Relaxed crystal structures

NiRhO3 (R-3), relaxed in r2SCAN:
{"group": "R-3", "cell": {"a": 5.019, "c": 13.601}, "sites": [["Ni", "6c", 0, 0, 0.3525], ["Rh", "6c", 0, 0, 0.1536], ["O", "18f", 0.3042, 0.0011, 0.2513]]}

NiRhO3 (R-3), relaxed in r2SCAN:
{"group": "R-3", "cell": {"a": 5.023, "c": 13.889}, "sites": [["Ni", "6c", 0, 0, 0.3544], ["Rh", "6c", 0, 0, 0.1585], ["O", "18f", 0.3146, 0.0035, 0.2487]]}

NiFeO3 (R-3), relaxed in r2SCAN:
{"group": "R-3", "cell": {"a": 4.931, "c": 13.458}, "sites": [["Fe", "6c", 0, 0, 0.353], ["Ni", "6c", 0, 0, 0.1481], ["O", "18f", 0.3008, -0.0101, 0.2522]]}

NiReO4 (P2/c), relaxed in r2SCAN:
{"group": "P2/c", "cell": {"a": 4.553, "b": 5.541, "c": 4.956, "beta": 91.55}, "sites": [["Ni", "2f", 0.5, 0.6526, 0.25], ["Re", "2e", 0, 0.1703, 0.25], ["O", "4g", 0.2199, 0.1119, 0.9316], ["O", "4g", 0.2651, 0.3744, 0.4001]]}

Ni2FeO4 (Imma), relaxed in r2SCAN:
{"group": "Imma", "cell": {"a": 5.857, "b": 5.823, "c": 8.209}, "sites": [["Ni", "4e", 0, 0.25, 0.1206], ["Ni", "4b", 0, 0, 0.5], ["Fe", "4d", 0.25, 0.25, 0.75], ["O", "8h", 0, 0.0136, 0.7472], ["O", "8i", 0.2382, 0.25, 0.5077]]}

Ni2FeO4 (Cmmm), relaxed in r2SCAN:
{"group": "Cmmm", "cell": {"a": 5.918, "b": 8.12, "c": 2.881}, "sites": [["Fe", "2a", 0, 0, 0], ["Ni", "4f", 0.25, 0.25, 0.5], ["O", "4i", 0, 0.2291, 0], ["O", "4h", 0.2098, 0, 0.5]]}
